Relaxed crystal structures

Ga(OH)F2 (C2/c), relaxed in r2SCAN:
{"group": "C2/c", "cell": {"a": 8.431, "b": 4.828, "c": 5.38, "beta": 123.28}, "sites": [["Ga", "4c", 0.25, 0.25, 0], ["O", "4e", 0, 0.6085, 0.25], ["H", "4e", 0, 0.408, 0.25], ["F", "8f", 0.1775, 0.073, 0.2496]]}

Ga(OH)F2 (Cc), relaxed in r2SCAN:
{"group": "Cc", "cell": {"a": 8.41, "b": 4.876, "c": 5.275, "beta": 121.6}, "sites": [["Ga", "4a", 0.25, 0.2386, 0], ["F", "4a", 0.0014, 0.6062, 0.2481], ["O", "4a", 0.1773, 0.0733, 0.2483], ["F", "4a", 0.8171, 0.0681, 0.2498], ["H", "4a", 0.087, 0.1815, 0.2655]]}

Ga2(BO3)F3 (P31c), relaxed in r2SCAN:
{"group": "P31c", "cell": {"a": 4.641, "c": 9.144}, "sites": [["Ga", "2a", 0, 0, 0], ["Ga", "2b", "1/3", "2/3", 0.2339], ["B", "2b", "1/3", "2/3", 0.6185], ["O", "6c", 0.9643, 0.3343, 0.1179], ["F", "6c", 0.3099, 0.3325, 0.3669]]}

Ga2(PO4)F3 (R3), relaxed in r2SCAN:
{"group": "R3", "cell": {"a": 4.992, "c": 19.902}, "sites": [["Ga", "3a", 0, 0, 0], ["Ga", "3a", 0, 0, 0.5619], ["P", "3a", 0, 0, 0.3965], ["O", "3a", 0, 0, 0.4738], ["O", "9b", 0.0586, 0.3606, 0.0396], ["F", "9b", 0.3079, 0.2786, 0.9274]]}

Ga2O(SO4)F2 (Cc), relaxed in r2SCAN:
{"group": "Cc", "cell": {"a": 7.322, "b": 12.902, "c": 4.904, "beta": 101.56}, "sites": [["Ga", "4a", 0, 0.0664, 0], ["Ga", "4a", 0.1638, 0.432, -0.0032], ["S", "4a", 0.3204, 0.2182, 0.354], ["O", "4a", -0.0121, 0.3365, 0.7988], ["O", "4a", 0.1545, 0.1778, 0.1634], ["O", "4a", 0.3325, 0.4646, 0.7506], ["O", "4a", 0.34, 0.3307, 0.2448], ["F", "4a", 0.0308, 0.4547, 0.2854], ["F", "4a", 0.1433, 0.0375, 0.7266], ["O", "4a", 0.3055, 0.2236, 0.6376]]}

Ga4(BO3)3F3 (P2), relaxed in r2SCAN:
{"group": "P2", "cell": {"a": 7.945, "b": 4.581, "c": 5.376, "beta": 119.51}, "sites": [["Ga", "2e", 0.2484, 0.25, 0.7406], ["Ga", "2e", 0.2532, 0.7513, 0.2542], ["F", "1a", 0, 0.5999, 0], ["F", "2e", 0.1703, 0.0857, -0.0006], ["B", "1c", 0.5, 0.7467, 0], ["O", "1c", 0.5, 0.0468, 0], ["O", "2e", 0.6507, 0.5941, 0.0006], ["B", "1b", 0, 0.7502, 0.5], ["O", "1b", 0, 0.4499, 0.5], ["O", "2e", 0.1479, 0.9015, 0.4936], ["B", "1d", 0.5, 0.2512, 0.5], ["O", "1d", 0.5, 0.9505, 0.5], ["O", "2e", 0.6527, 0.3997, 0.5074]]}

Ga2(BO3)F3 (R32), relaxed in r2SCAN:
{"group": "R32", "cell": {"a": 4.622, "c": 13.844}, "sites": [["Ga", "6c", 0, 0, 0.2552], ["B", "3a", 0, 0, 0], ["O", "9d", 0.2986, 0, 0], ["F", "9e", 0.6464, 0, 0.5]]}

Ga2(BO3)F3 (P321), relaxed in r2SCAN:
{"group": "P321", "cell": {"a": 4.666, "c": 4.522}, "sites": [["Ga", "2d", "1/3", "2/3", 0.2328], ["B", "1a", 0, 0, 0], ["O", "3e", 0.7047, 0, 0], ["F", "3f", 0.3607, 0, 0.5]]}

Ga2(BO3)F3 (P21212), relaxed in r2SCAN:
{"group": "P2_12_12", "cell": {"a": 7.977, "b": 4.564, "c": 4.633}, "sites": [["Ga", "4c", 0.3326, 0.2645, 0.7528], ["B", "2a", 0, 0, 0.7525], ["O", "2a", 0, 0, 0.4557], ["O", "4c", 0.1499, 0.0099, 0.9042], ["F", "2b", 0, 0.5, 0.1055], ["F", "4c", 0.1695, 0.5134, 0.5849]]}
